Relaxed structures from a DFT study of these cases:
- tetrakis(dimethylamido)titanium adsorbed on a full inhibitor layer of aniline (bound by aniline → C6H6N* + ½ H2; 1.9 per nm²) on bare Ru(0001)
- the reaction Ti(NMe2)4 → C8H23N4Ti* + H* (by C-H scission; Ti(NMe2)4 = tetrakis(dimethylamido)titanium) at a full inhibitor layer of aniline (bound by aniline → C6H6N* + ½ H2; 1.9 per nm²) on bare Ru(0001)
- the reaction [C6H5N]H* + Ti(NMe2)4 → [C6H5N]Ti(NMe2)3* + HNMe2 (Ti(NMe2)4 = tetrakis(dimethylamido)titanium) at a full inhibitor layer of aniline (bound by aniline → C6H6N* + ½ H2; 1.9 per nm²) on bare Ru(0001)
- the reaction Ti(NMe2)4 → Ti(NMe2)3* + NMe2* (Ti(NMe2)4 = tetrakis(dimethylamido)titanium) at a full inhibitor layer of aniline (bound by aniline → C6H6N* + ½ H2; 1.9 per nm²) on bare Ru(0001)
- tetrakis(dimethylamido)titanium adsorbed on a full inhibitor layer of aniline (bound by aniline → C6H6N* + ½ H2; 1.9 per nm²), less one molecule per cell, on bare Ru(0001)
- the reaction Ti(NMe2)4 → C8H23N4Ti* + H* (by C-H scission; Ti(NMe2)4 = tetrakis(dimethylamido)titanium) at a full inhibitor layer of aniline (bound by aniline → C6H6N* + ½ H2; 1.9 per nm²), less one molecule per cell, on bare Ru(0001)

They can include metastable forms and reference structures, such as a clean host or a free molecule. Learned potentials proposed many of the starting structures, and made any amorphous part.

A slab (C26H42N7Ru100Ti), relaxed in r2SCAN+rVV10 with the first 50 atoms held:
176
Lattice="13.485 0 0 -6.7425 11.6784 0 0 0 27.5" pbc="T T F"
Ru 0 1.557 6
Ru 2.697 1.557 6
Ru 5.394 1.557 6
Ru 8.091 1.557 6
Ru 10.788 1.557 6
Ru -1.349 3.893 6
Ru 1.348 3.893 6
Ru 4.045 3.893 6
Ru 6.742 3.893 6
Ru 9.439 3.893 6
Ru -2.697 6.229 6
Ru 0 6.229 6
Ru 2.697 6.229 6
Ru 5.394 6.229 6
Ru 8.091 6.229 6
Ru -4.046 8.564 6
Ru -1.349 8.564 6
Ru 1.348 8.564 6
Ru 4.045 8.564 6
Ru 6.742 8.564 6
Ru -5.394 10.9 6
Ru -2.697 10.9 6
Ru 0 10.9 6
Ru 2.697 10.9 6
Ru 5.394 10.9 6
Ru 1.348 0.779 8.126
Ru 4.045 0.779 8.126
Ru 6.742 0.779 8.126
Ru 9.439 0.779 8.126
Ru 12.136 0.779 8.126
Ru 0 3.114 8.126
Ru 2.697 3.114 8.126
Ru 5.394 3.114 8.126
Ru 8.091 3.114 8.126
Ru 10.788 3.114 8.126
Ru -1.349 5.45 8.126
Ru 1.348 5.45 8.126
Ru 4.045 5.45 8.126
Ru 6.742 5.45 8.126
Ru 9.439 5.45 8.126
Ru -2.697 7.786 8.126
Ru 0 7.786 8.126
Ru 2.697 7.786 8.126
Ru 5.394 7.786 8.126
Ru 8.091 7.786 8.126
Ru -4.046 10.121 8.126
Ru -1.349 10.121 8.126
Ru 1.348 10.121 8.126
Ru 4.045 10.121 8.126
Ru 6.742 10.121 8.126
Ru 2.69 1.564 10.235
Ru -1.35 3.891 10.229
Ru 1.347 3.902 10.248
Ru 4.053 3.892 10.249
Ru 6.744 3.882 10.248
Ru 9.437 3.9 10.246
Ru 5.397 6.229 10.224
Ru -1.346 8.557 10.242
Ru 4.039 8.567 10.246
Ru 6.746 8.563 10.248
Ru -2.692 10.901 10.225
Ru 5.401 1.548 10.261
Ru -0.005 1.555 10.255
Ru 8.098 1.554 10.251
Ru 10.798 1.558 10.256
Ru -2.706 6.23 10.262
Ru 0.006 6.217 10.268
Ru 2.697 6.234 10.264
Ru 8.082 6.233 10.277
Ru -4.043 8.562 10.264
Ru 1.351 8.566 10.256
Ru -5.388 10.902 10.256
Ru -0.003 10.908 10.267
Ru 2.699 10.912 10.258
Ru 5.4 10.902 10.258
Ru 12.158 0.728 12.308
Ru 1.351 0.775 12.291
Ru 4.029 0.831 12.319
Ru 9.447 0.766 12.289
Ru 0.037 3.077 12.335
Ru 2.706 3.123 12.268
Ru 5.413 3.113 12.292
Ru 8.111 3.09 12.274
Ru 4.051 5.436 12.319
Ru 6.775 5.402 12.343
Ru 9.445 5.45 12.295
Ru -1.356 5.486 12.328
Ru -2.68 7.778 12.293
Ru 0.031 7.804 12.278
Ru 2.666 7.836 12.302
Ru 5.386 7.826 12.312
Ru -4.046 10.126 12.318
Ru -1.317 10.087 12.338
Ru 1.392 10.1 12.291
Ru 4.039 10.16 12.3
Ru 6.724 10.156 12.284
Ru 6.783 0.796 12.371
Ru 10.771 3.105 12.353
Ru 1.365 5.474 12.363
Ru 8.106 7.794 12.354
C 5.436 0.017 14.442
C 2.94 0.081 14.399
C 4.196 0.776 14.441
C -1.058 2.5 14.424
C 5.562 4.819 14.43
C 4.298 6.927 14.403
C 6.786 6.992 14.443
C 5.516 7.693 14.442
C -2.648 9.592 14.447
N 6.609 0.709 14.498
C 11.116 3.095 14.493
C 0.131 3.296 14.466
C -2.46 4.522 14.457
C 0.027 4.744 14.451
C -1.287 5.356 14.481
N 1.181 5.464 14.504
C 4.295 5.495 14.468
C 6.796 5.544 14.488
N 7.936 7.722 14.493
C -1.37 10.247 14.491
C -3.875 10.327 14.473
H 2.042 0.638 14.677
H 12.512 1.448 14.697
H 5.592 3.761 14.704
H 0.969 6.437 14.733
H 3.375 7.44 14.678
H -2.689 8.537 14.725
H 7.375 0.097 14.792
H 10.081 4.978 14.756
H 8.709 7.113 14.767
H 3.725 11.023 14.817
H 4.239 1.775 14.862
H 10.31 2.515 14.93
H 1.05 2.887 14.875
H 3.412 5 14.855
H 7.678 5.057 14.886
H -1.363 6.355 14.901
H 5.506 8.693 14.863
H -0.516 9.722 14.905
H -4.766 9.839 14.85
H 1.928 9.32 15.106
H 8.689 3.501 15.839
H 7.344 2.365 15.911
C 3.697 11.158 15.919
H 10.737 0.509 16.134
C 1.981 9.523 16.194
H 4.46 10.483 16.343
C 8.001 2.987 16.531
N 2.386 10.884 16.454
H 2.697 8.8 16.621
H 0.998 9.317 16.626
H 7.395 3.767 17.019
H 4.474 0.397 17.085
H 5.551 1.794 17.213
N 8.736 2.193 17.49
H 10.441 3.433 17.548
Ti 8.246 0.355 17.723
C 5.242 0.874 17.712
H -1.436 9.846 17.83
N -0.375 11.674 17.925
C 9.697 2.983 18.225
C -0.787 10.417 18.513
H 4.759 1.146 18.664
H 3.817 10.2 18.665
H 9.213 3.81 18.767
H 0.079 9.796 18.757
H 10.226 2.361 18.948
H -1.353 10.575 19.444
N 2.332 11.498 19.354
C 3.413 10.578 19.604
H 3.083 9.718 20.208
H 4.232 11.061 20.159
H 7.664 1.012 20.355
C 8.494 0.335 20.577
H 9.233 0.896 21.168
H 1.364 11.206 21.217

A slab (C26H42N7Ru100Ti), relaxed in r2SCAN+rVV10 with the first 50 atoms held:
176
Lattice="13.485 0 0 -6.7425 11.6784 0 0 0 27.5" pbc="T T F"
Ru 0 1.557 6
Ru 2.697 1.557 6
Ru 5.394 1.557 6
Ru 8.091 1.557 6
Ru 10.788 1.557 6
Ru -1.349 3.893 6
Ru 1.348 3.893 6
Ru 4.045 3.893 6
Ru 6.742 3.893 6
Ru 9.439 3.893 6
Ru -2.697 6.229 6
Ru 0 6.229 6
Ru 2.697 6.229 6
Ru 5.394 6.229 6
Ru 8.091 6.229 6
Ru -4.046 8.564 6
Ru -1.349 8.564 6
Ru 1.348 8.564 6
Ru 4.045 8.564 6
Ru 6.742 8.564 6
Ru -5.394 10.9 6
Ru -2.697 10.9 6
Ru 0 10.9 6
Ru 2.697 10.9 6
Ru 5.394 10.9 6
Ru 1.348 0.779 8.126
Ru 4.045 0.779 8.126
Ru 6.742 0.779 8.126
Ru 9.439 0.779 8.126
Ru 12.136 0.779 8.126
Ru 0 3.114 8.126
Ru 2.697 3.114 8.126
Ru 5.394 3.114 8.126
Ru 8.091 3.114 8.126
Ru 10.788 3.114 8.126
Ru -1.349 5.45 8.126
Ru 1.348 5.45 8.126
Ru 4.045 5.45 8.126
Ru 6.742 5.45 8.126
Ru 9.439 5.45 8.126
Ru -2.697 7.786 8.126
Ru 0 7.786 8.126
Ru 2.697 7.786 8.126
Ru 5.394 7.786 8.126
Ru 8.091 7.786 8.126
Ru -4.046 10.121 8.126
Ru -1.349 10.121 8.126
Ru 1.348 10.121 8.126
Ru 4.045 10.121 8.126
Ru 6.742 10.121 8.126
Ru 2.689 1.564 10.237
Ru -1.348 3.893 10.226
Ru 4.054 3.893 10.249
Ru 6.747 3.882 10.247
Ru 5.398 6.227 10.224
Ru -1.345 8.558 10.241
Ru 4.041 8.566 10.243
Ru 6.747 8.562 10.249
Ru -2.693 10.901 10.224
Ru 5.403 1.548 10.261
Ru -0.005 1.555 10.255
Ru 8.1 1.551 10.254
Ru 10.798 1.553 10.258
Ru 1.345 3.903 10.251
Ru 9.441 3.898 10.251
Ru -2.705 6.233 10.261
Ru 0.005 6.219 10.267
Ru 2.697 6.233 10.262
Ru 8.084 6.233 10.276
Ru -4.044 8.565 10.264
Ru 1.349 8.565 10.259
Ru -5.388 10.904 10.256
Ru 0 10.907 10.268
Ru 2.701 10.909 10.26
Ru 5.398 10.9 10.258
Ru 12.153 0.72 12.309
Ru 1.343 0.78 12.299
Ru 4.028 0.833 12.309
Ru 9.45 0.758 12.306
Ru 0.033 3.09 12.319
Ru 2.702 3.122 12.268
Ru 5.414 3.114 12.293
Ru 8.114 3.092 12.272
Ru 10.777 3.105 12.331
Ru 4.051 5.437 12.318
Ru 6.781 5.397 12.346
Ru -1.366 5.501 12.343
Ru 9.449 5.457 12.298
Ru -2.681 7.791 12.29
Ru 0.033 7.806 12.28
Ru 2.667 7.831 12.298
Ru 5.391 7.818 12.309
Ru -4.051 10.129 12.321
Ru -1.317 10.09 12.338
Ru 1.394 10.096 12.298
Ru 4.051 10.149 12.289
Ru 6.718 10.157 12.285
Ru 6.775 0.798 12.369
Ru 1.367 5.468 12.361
Ru 8.105 7.791 12.356
C 5.393 0.048 14.434
C 2.897 0.073 14.388
C 4.145 0.789 14.431
C -1.233 2.597 14.429
C -2.47 4.725 14.428
C 5.587 4.776 14.428
C 4.304 6.873 14.413
C 6.795 6.957 14.446
C 5.518 7.647 14.44
N 6.559 0.756 14.49
C 0.019 3.3 14.452
C 10.998 3.29 14.476
C 0.021 4.754 14.45
N 1.218 5.399 14.505
C 4.316 5.444 14.47
C -1.242 5.463 14.493
C 6.818 5.509 14.496
N 7.934 7.705 14.494
C -2.659 9.604 14.451
C -3.896 10.321 14.477
C -1.388 10.276 14.486
H 1.99 0.619 14.662
H 12.259 1.544 14.71
H 5.625 3.717 14.697
H 10.097 5.245 14.709
H 3.378 7.378 14.691
H -2.685 8.55 14.737
H 7.316 0.16 14.828
H 9.607 0.506 14.777
H 1.065 6.378 14.751
H 8.715 7.111 14.773
H -4.783 9.82 14.847
H 1.813 9.837 14.826
H 4.17 1.787 14.856
H 0.892 2.823 14.888
H 10.132 2.794 14.896
H 3.437 4.935 14.85
H 7.701 5.023 14.9
H -1.24 6.472 14.896
H 5.504 8.645 14.865
H -0.532 9.768 14.916
H 4.108 11.395 15.74
C 9.892 0.253 15.829
C 2.057 9.813 15.912
H 3.02 9.281 15.983
H 7.193 2.184 16.204
H 10.056 1.186 16.372
H 1.294 9.21 16.413
N 2.148 11.132 16.48
H 8.459 3.357 16.623
C 7.599 2.791 17.022
H -2.631 11.606 17.005
H 6.832 3.529 17.306
H -1.653 9.352 17.324
H 5.066 1.346 17.471
C 4.802 0.328 17.763
N -0.758 11.185 17.883
Ti 7.817 0.083 17.958
N 7.991 1.97 18.148
C -1.089 9.804 18.155
H -0.185 9.209 18.314
H 4.245 0.378 18.712
H 3.663 10.312 18.7
H 9.433 3.307 18.911
H -1.711 9.707 19.059
C 8.542 2.747 19.233
N 1.846 10.959 19.504
H 7.816 3.485 19.607
C 3.12 10.293 19.644
H 2.995 9.243 19.95
H 8.829 2.097 20.059
H 3.744 10.778 20.409
H 0.12 11.447 20.596
C 1.082 10.948 20.734
H 0.885 9.922 21.08
H 1.617 11.467 21.543

A slab (C26H42N7Ru100Ti), relaxed in r2SCAN+rVV10 with the first 50 atoms held:
176
Lattice="13.485 0 0 -6.7425 11.6784 0 0 0 27.5" pbc="T T F"
Ru 0 1.557 6
Ru 2.697 1.557 6
Ru 5.394 1.557 6
Ru 8.091 1.557 6
Ru 10.788 1.557 6
Ru -1.349 3.893 6
Ru 1.348 3.893 6
Ru 4.045 3.893 6
Ru 6.742 3.893 6
Ru 9.439 3.893 6
Ru -2.697 6.229 6
Ru 0 6.229 6
Ru 2.697 6.229 6
Ru 5.394 6.229 6
Ru 8.091 6.229 6
Ru -4.046 8.564 6
Ru -1.349 8.564 6
Ru 1.348 8.564 6
Ru 4.045 8.564 6
Ru 6.742 8.564 6
Ru -5.394 10.9 6
Ru -2.697 10.9 6
Ru 0 10.9 6
Ru 2.697 10.9 6
Ru 5.394 10.9 6
Ru 1.348 0.779 8.126
Ru 4.045 0.779 8.126
Ru 6.742 0.779 8.126
Ru 9.439 0.779 8.126
Ru 12.136 0.779 8.126
Ru 0 3.114 8.126
Ru 2.697 3.114 8.126
Ru 5.394 3.114 8.126
Ru 8.091 3.114 8.126
Ru 10.788 3.114 8.126
Ru -1.349 5.45 8.126
Ru 1.348 5.45 8.126
Ru 4.045 5.45 8.126
Ru 6.742 5.45 8.126
Ru 9.439 5.45 8.126
Ru -2.697 7.786 8.126
Ru 0 7.786 8.126
Ru 2.697 7.786 8.126
Ru 5.394 7.786 8.126
Ru 8.091 7.786 8.126
Ru -4.046 10.121 8.126
Ru -1.349 10.121 8.126
Ru 1.348 10.121 8.126
Ru 4.045 10.121 8.126
Ru 6.742 10.121 8.126
Ru 2.681 1.562 10.247
Ru 10.796 1.562 10.246
Ru -1.344 3.89 10.236
Ru 4.051 3.891 10.246
Ru 6.742 3.882 10.243
Ru 9.441 3.9 10.244
Ru 5.396 6.225 10.22
Ru -1.35 8.559 10.235
Ru 4.038 8.564 10.23
Ru -5.384 10.91 10.25
Ru -2.695 10.903 10.225
Ru 2.703 10.895 10.25
Ru 5.394 1.549 10.261
Ru -0.009 1.558 10.282
Ru 8.091 1.557 10.252
Ru 1.339 3.9 10.257
Ru -2.707 6.231 10.262
Ru 0 6.213 10.26
Ru 2.696 6.224 10.257
Ru 8.083 6.233 10.274
Ru -4.047 8.565 10.264
Ru 1.353 8.565 10.252
Ru 6.744 8.562 10.256
Ru -0.01 10.912 10.257
Ru 5.384 10.883 10.255
Ru 12.133 0.732 12.298
Ru 1.362 0.795 12.291
Ru 4.027 0.834 12.327
Ru 9.408 0.799 12.259
Ru 2.703 3.125 12.271
Ru 5.408 3.122 12.291
Ru 8.123 3.093 12.268
Ru 10.789 3.114 12.344
Ru 4.053 5.438 12.323
Ru 6.781 5.391 12.346
Ru -1.368 5.507 12.342
Ru 9.452 5.454 12.288
Ru -2.682 7.795 12.286
Ru 0.02 7.802 12.264
Ru 2.666 7.819 12.296
Ru 5.399 7.795 12.289
Ru -4.042 10.134 12.317
Ru -1.31 10.087 12.338
Ru 1.359 10.106 12.288
Ru 6.756 10.131 12.289
Ru 6.774 0.807 12.354
Ru 0.035 3.089 12.39
Ru 1.369 5.495 12.353
Ru 8.105 7.783 12.358
Ru 4.067 10.181 12.413
H 2.69 9.34 13.379
H 11.489 0.551 14.13
H 6.773 9.934 14.309
C 4.334 11.181 14.324
C 2.994 0.026 14.425
C 5.487 0.052 14.448
C -2.393 4.727 14.429
C 5.643 4.657 14.412
C 4.296 6.709 14.419
C 6.79 6.876 14.442
C 5.488 7.523 14.407
C -2.52 9.58 14.424
C 4.223 0.764 14.459
N 6.633 0.79 14.504
C 11.191 3.293 14.489
C 0.205 3.521 14.532
C 0.092 4.962 14.465
C 4.351 5.289 14.477
C 6.848 5.432 14.496
C -1.227 5.56 14.49
N 1.241 5.68 14.501
N 7.915 7.65 14.506
C -3.777 10.271 14.465
C -1.268 10.278 14.481
C -0.966 2.73 14.557
H 2.09 0.563 14.714
H 5.721 3.598 14.674
H 10.136 5.177 14.697
H 1.023 6.667 14.652
H 3.37 7.194 14.718
H -2.529 8.524 14.702
H 3.31 11.393 14.666
H 7.42 0.193 14.758
H 8.706 7.059 14.767
H 5.4 8.511 14.842
H -0.864 1.726 14.938
H 4.232 1.763 14.884
H 10.376 2.739 14.946
H 1.136 3.13 14.929
H 3.49 4.75 14.854
H 7.751 4.963 14.878
H -1.31 6.574 14.873
H -4.632 9.736 14.858
H -0.394 9.774 14.877
H -6.609 11.612 14.921
C 6.488 10.616 15.171
N 5.084 10.623 15.394
H 1.498 8.546 15.466
H 1.778 10.226 15.902
H 7.034 10.208 16.023
C 1.686 9.217 16.32
H 2.582 6.762 16.892
H 5.819 7.888 17.017
H 0.792 9.206 16.964
N 2.872 8.851 17.057
Ti 4.278 10.138 17.136
H 10.733 2.031 17.181
H 12.136 0.986 17.451
H 8.44 1.075 17.664
C 2.762 7.537 17.652
H 7.361 8.458 17.658
N 10.29 0.065 17.842
C 11.139 1.238 17.825
C 6.298 8.317 17.904
H 3.675 7.283 18.19
C 8.956 0.354 18.316
N 5.664 9.562 18.287
H 1.926 7.498 18.365
H 1.619 11.12 18.355
H 6.234 7.57 18.708
H 11.259 1.66 18.833
H 8.98 0.785 19.327
H 7.328 10.399 19.274
C 6.265 10.175 19.445
H 5.751 11.103 19.692
H 6.21 9.511 20.319

A slab (C26H42N7Ru100Ti), relaxed in r2SCAN+rVV10 with the first 50 atoms held:
176
Lattice="13.485 0 0 -6.7425 11.6784 0 0 0 27.5" pbc="T T F"
Ru 0 1.557 6
Ru 2.697 1.557 6
Ru 5.394 1.557 6
Ru 8.091 1.557 6
Ru 10.788 1.557 6
Ru -1.349 3.893 6
Ru 1.348 3.893 6
Ru 4.045 3.893 6
Ru 6.742 3.893 6
Ru 9.439 3.893 6
Ru -2.697 6.229 6
Ru 0 6.229 6
Ru 2.697 6.229 6
Ru 5.394 6.229 6
Ru 8.091 6.229 6
Ru -4.046 8.564 6
Ru -1.349 8.564 6
Ru 1.348 8.564 6
Ru 4.045 8.564 6
Ru 6.742 8.564 6
Ru -5.394 10.9 6
Ru -2.697 10.9 6
Ru 0 10.9 6
Ru 2.697 10.9 6
Ru 5.394 10.9 6
Ru 1.348 0.779 8.126
Ru 4.045 0.779 8.126
Ru 6.742 0.779 8.126
Ru 9.439 0.779 8.126
Ru 12.136 0.779 8.126
Ru 0 3.114 8.126
Ru 2.697 3.114 8.126
Ru 5.394 3.114 8.126
Ru 8.091 3.114 8.126
Ru 10.788 3.114 8.126
Ru -1.349 5.45 8.126
Ru 1.348 5.45 8.126
Ru 4.045 5.45 8.126
Ru 6.742 5.45 8.126
Ru 9.439 5.45 8.126
Ru -2.697 7.786 8.126
Ru 0 7.786 8.126
Ru 2.697 7.786 8.126
Ru 5.394 7.786 8.126
Ru 8.091 7.786 8.126
Ru -4.046 10.121 8.126
Ru -1.349 10.121 8.126
Ru 1.348 10.121 8.126
Ru 4.045 10.121 8.126
Ru 6.742 10.121 8.126
Ru 2.69 1.562 10.244
Ru 10.8 1.553 10.242
Ru -1.353 3.898 10.227
Ru 1.345 3.903 10.246
Ru 4.059 3.893 10.245
Ru 6.749 3.88 10.25
Ru 5.4 6.224 10.224
Ru -1.35 8.556 10.237
Ru 4.047 8.563 10.234
Ru -2.697 10.904 10.226
Ru 2.707 10.897 10.246
Ru -0.001 1.557 10.257
Ru 5.4 1.55 10.262
Ru 8.104 1.552 10.271
Ru 9.443 3.898 10.251
Ru -2.706 6.232 10.259
Ru -0.002 6.217 10.257
Ru 2.698 6.226 10.261
Ru 8.086 6.233 10.275
Ru -4.049 8.566 10.263
Ru 1.351 8.562 10.258
Ru 6.748 8.561 10.256
Ru -5.382 10.909 10.251
Ru -0.005 10.913 10.263
Ru 5.388 10.892 10.257
Ru 1.354 0.799 12.285
Ru 4.031 0.834 12.328
Ru 9.438 0.757 12.295
Ru 12.159 0.764 12.27
Ru 0.025 3.104 12.301
Ru 2.703 3.121 12.265
Ru 5.409 3.119 12.295
Ru 8.119 3.1 12.276
Ru 1.364 5.443 12.346
Ru 4.051 5.439 12.32
Ru 9.461 5.456 12.295
Ru -2.684 7.799 12.283
Ru 0.024 7.801 12.295
Ru 2.674 7.816 12.308
Ru 5.392 7.803 12.293
Ru -4.05 10.132 12.323
Ru -1.329 10.096 12.325
Ru 1.361 10.106 12.287
Ru 4.044 10.155 12.346
Ru 6.733 10.15 12.286
Ru 6.771 0.802 12.362
Ru 10.785 3.101 12.36
Ru 6.785 5.391 12.352
Ru -1.378 5.513 12.366
Ru 8.099 7.792 12.36
H 1.344 8.551 13.422
H 10.218 0.226 14.326
C 2.941 0.06 14.415
C -1.49 2.72 14.447
C -0.155 3.286 14.431
C -0.009 4.73 14.441
C 5.642 4.694 14.418
C -2.494 4.963 14.433
C 4.281 6.74 14.415
C 6.774 6.917 14.441
C 5.471 7.556 14.413
C -2.614 9.593 14.437
H 6.518 10.151 14.37
C 3.767 10.802 14.402
C 5.437 0.043 14.45
C 4.186 0.778 14.46
N 6.601 0.755 14.508
C 10.827 3.531 14.5
N 1.245 5.265 14.481
C 4.345 5.318 14.472
C 6.845 5.471 14.5
C -1.193 5.562 14.505
N 7.888 7.706 14.504
C -3.855 10.306 14.477
C -1.348 10.27 14.476
H 2.039 0.609 14.694
H 5.72 3.636 14.685
H 10.139 5.577 14.727
H 3.359 7.231 14.721
H -2.634 8.536 14.713
H 2.841 10.3 14.716
H 7.374 0.142 14.773
H 13.065 0.194 14.764
H 11.893 1.695 14.781
H 3.487 4.768 14.842
H 1.182 6.243 14.767
H 8.682 7.136 14.794
H 4.208 1.777 14.882
H 0.646 2.729 14.909
H 9.914 3.127 14.926
H 7.747 5.014 14.896
H -1.076 6.572 14.888
H 5.386 8.543 14.851
H -0.484 9.747 14.869
H -4.732 9.795 14.858
C 6.119 10.865 15.155
N 4.748 10.609 15.436
H 1.14 8.157 15.75
H 6.736 10.701 16.042
H 1.256 9.825 16.322
H 10.576 1.341 16.546
C 1.402 8.782 16.62
H 8.822 1.512 16.781
H 2.673 6.455 16.848
H 5.925 8.167 16.987
N 2.758 8.56 17.065
Ti 3.975 10.06 17.14
C 9.769 1.232 17.27
H 0.672 8.561 17.416
C 2.933 7.224 17.592
H 7.299 8.955 17.763
N 2.983 11.557 17.777
H 3.967 7.056 17.894
C 6.266 8.614 17.928
H 9.944 1.955 18.08
N 5.4 9.703 18.333
H 0.949 11.634 18.356
H 2.29 7.053 18.469
H 6.294 7.815 18.683
C 1.939 11.378 18.765
H 1.906 10.342 19.11
H 6.833 10.743 19.476
H 8.849 0.343 19.641
C 5.818 10.329 19.563
H 5.138 11.142 19.82
H 5.831 9.61 20.394

A slab (C26H42N7Ru100Ti), relaxed in r2SCAN+rVV10 with the first 50 atoms held:
176
Lattice="13.485 0 0 -6.7425 11.6784 0 0 0 27.5" pbc="T T F"
Ru 0 1.557 6
Ru 2.697 1.557 6
Ru 5.394 1.557 6
Ru 8.091 1.557 6
Ru 10.788 1.557 6
Ru -1.349 3.893 6
Ru 1.348 3.893 6
Ru 4.045 3.893 6
Ru 6.742 3.893 6
Ru 9.439 3.893 6
Ru -2.697 6.229 6
Ru 0 6.229 6
Ru 2.697 6.229 6
Ru 5.394 6.229 6
Ru 8.091 6.229 6
Ru -4.046 8.564 6
Ru -1.349 8.564 6
Ru 1.348 8.564 6
Ru 4.045 8.564 6
Ru 6.742 8.564 6
Ru -5.394 10.9 6
Ru -2.697 10.9 6
Ru 0 10.9 6
Ru 2.697 10.9 6
Ru 5.394 10.9 6
Ru 1.348 0.779 8.126
Ru 4.045 0.779 8.126
Ru 6.742 0.779 8.126
Ru 9.439 0.779 8.126
Ru 12.136 0.779 8.126
Ru 0 3.114 8.126
Ru 2.697 3.114 8.126
Ru 5.394 3.114 8.126
Ru 8.091 3.114 8.126
Ru 10.788 3.114 8.126
Ru -1.349 5.45 8.126
Ru 1.348 5.45 8.126
Ru 4.045 5.45 8.126
Ru 6.742 5.45 8.126
Ru 9.439 5.45 8.126
Ru -2.697 7.786 8.126
Ru 0 7.786 8.126
Ru 2.697 7.786 8.126
Ru 5.394 7.786 8.126
Ru 8.091 7.786 8.126
Ru -4.046 10.121 8.126
Ru -1.349 10.121 8.126
Ru 1.348 10.121 8.126
Ru 4.045 10.121 8.126
Ru 6.742 10.121 8.126
Ru 2.687 1.56 10.244
Ru -1.344 3.888 10.231
Ru 1.339 3.905 10.243
Ru 4.057 3.893 10.239
Ru 6.742 3.881 10.243
Ru 9.436 3.9 10.24
Ru 5.399 6.224 10.221
Ru -1.349 8.557 10.24
Ru 4.036 8.564 10.248
Ru -2.695 10.903 10.227
Ru 2.7 10.891 10.248
Ru 5.386 10.911 10.249
Ru 5.393 1.549 10.265
Ru -0.014 1.563 10.268
Ru 8.086 1.558 10.254
Ru 10.804 1.561 10.255
Ru -2.706 6.234 10.259
Ru 0.004 6.218 10.255
Ru 2.696 6.234 10.26
Ru 8.083 6.234 10.274
Ru -4.046 8.565 10.265
Ru 1.35 8.569 10.258
Ru 6.743 8.557 10.251
Ru -5.384 10.912 10.255
Ru -0.002 10.91 10.265
Ru 1.35 0.797 12.294
Ru 4.02 0.832 12.33
Ru 9.41 0.787 12.26
Ru 0.049 3.114 12.324
Ru 2.702 3.125 12.26
Ru 5.407 3.123 12.293
Ru 8.118 3.096 12.269
Ru 10.782 3.113 12.324
Ru 4.048 5.441 12.323
Ru -1.365 5.5 12.333
Ru 9.455 5.451 12.294
Ru -2.687 7.794 12.29
Ru 0.033 7.805 12.273
Ru 2.663 7.837 12.299
Ru 5.391 7.786 12.288
Ru -4.048 10.128 12.325
Ru -1.311 10.09 12.332
Ru 1.379 10.088 12.287
Ru 6.761 10.131 12.264
Ru 12.102 0.704 12.364
Ru 6.766 0.799 12.369
Ru 6.782 5.385 12.356
Ru 1.366 5.474 12.351
Ru 8.093 7.785 12.36
Ru 4.066 10.155 12.357
N 4.703 11.219 14.103
C 2.921 0.049 14.422
H 9.609 0.58 14.435
C 5.673 4.623 14.41
C -2.456 4.79 14.364
C 0.042 4.84 14.438
C 4.257 6.633 14.418
C 6.749 6.875 14.439
C 5.429 7.481 14.404
C -2.64 9.576 14.433
H 6.55 10.157 14.408
C 5.416 0.02 14.451
N 6.584 0.725 14.515
C 4.168 0.762 14.463
C 0.052 3.392 14.504
C 11.036 3.351 14.506
C 4.359 5.217 14.472
C 6.855 5.435 14.502
C -1.231 5.542 14.452
N 1.232 5.503 14.482
N 7.844 7.694 14.5
C -1.368 10.247 14.479
C -3.876 10.296 14.481
H 10.104 5.321 14.612
H 2.017 0.6 14.697
H 5.78 3.567 14.678
H 1.062 6.494 14.669
H 3.317 7.087 14.725
H -2.667 8.519 14.708
H 7.343 0.093 14.775
H 12.329 1.631 14.781
H 10.104 2.886 14.82
H 3.515 4.648 14.844
H 8.651 7.148 14.804
H 4.199 1.761 14.886
C -1.189 2.715 14.875
H 0.981 2.981 14.895
H 7.77 4.999 14.893
H -1.242 6.548 14.863
H 5.338 8.444 14.879
H -0.509 9.727 14.894
H -4.755 9.788 14.862
C 5.792 10.748 14.955
C 3.627 11.672 14.982
H 3.112 10.816 15.44
H 6.312 11.585 15.438
H 8.502 2.362 15.643
H 10.751 0.629 15.797
H 5.418 10.093 15.756
C 8.412 2.474 16.725
Ti 11.529 2.948 16.93
H 7.682 3.276 16.912
H 0.831 2.171 17.039
H 7.965 1.544 17.106
H 0.282 5.951 17.18
H -2.056 6.64 17.155
H 0.735 0.433 17.346
N 9.678 2.753 17.363
H 0.697 4.268 17.489
N -1.367 4.677 17.493
H 10.171 5.46 17.562
C 0.422 1.421 17.721
N 12.465 1.518 17.801
C 0 5.061 17.763
C -2.286 5.758 17.774
H 5.447 11.144 18.187
C 11.906 0.448 18.595
H 10.818 0.505 18.609
H 0.899 1.562 18.702
C 9.513 2.94 18.795
H 0.151 5.3 18.826
H -2.228 6.079 18.825
H 8.85 3.789 19.016
H 9.083 2.048 19.274
H 10.477 3.14 19.277
H 12.268 0.48 19.634
